Relaxed point defects in MoB (I41/amd)

Each is one defect in a periodic cell, named by the atoms that it adds and removes. Nearby atoms may have rearranged, and its site needn't be the most stable one. Unless it was free, the lattice is the bulk crystal's, which may come from another functional.

One interstitial H atom (B8HMo8), relaxed in r2SCAN with the lattice free:
17
Lattice="3.111 3.111 0 3.1114 -3.1114 0 -7.7785 7.7785 -8.677" pbc="T T T"
B -4.641 5.438 -8.263
B -4.615 8.548 -8.263
Mo -6.183 6.957 -7.538
Mo -3.072 7.029 -7.538
H -3.072 5.437 -6.543
Mo -1.552 2.326 -5.547
Mo -1.48 5.437 -5.547
B -3.071 3.869 -4.822
B 0.039 3.895 -4.822
B -1.516 3.882 -3.82
B 1.595 3.881 -3.823
Mo 0.04 2.326 -3.108
Mo 0.039 5.437 -3.089
Mo 1.595 0.77 -1.301
Mo 1.595 3.881 -1.319
B 3.151 -0.785 -0.588
B 3.151 2.326 -0.586
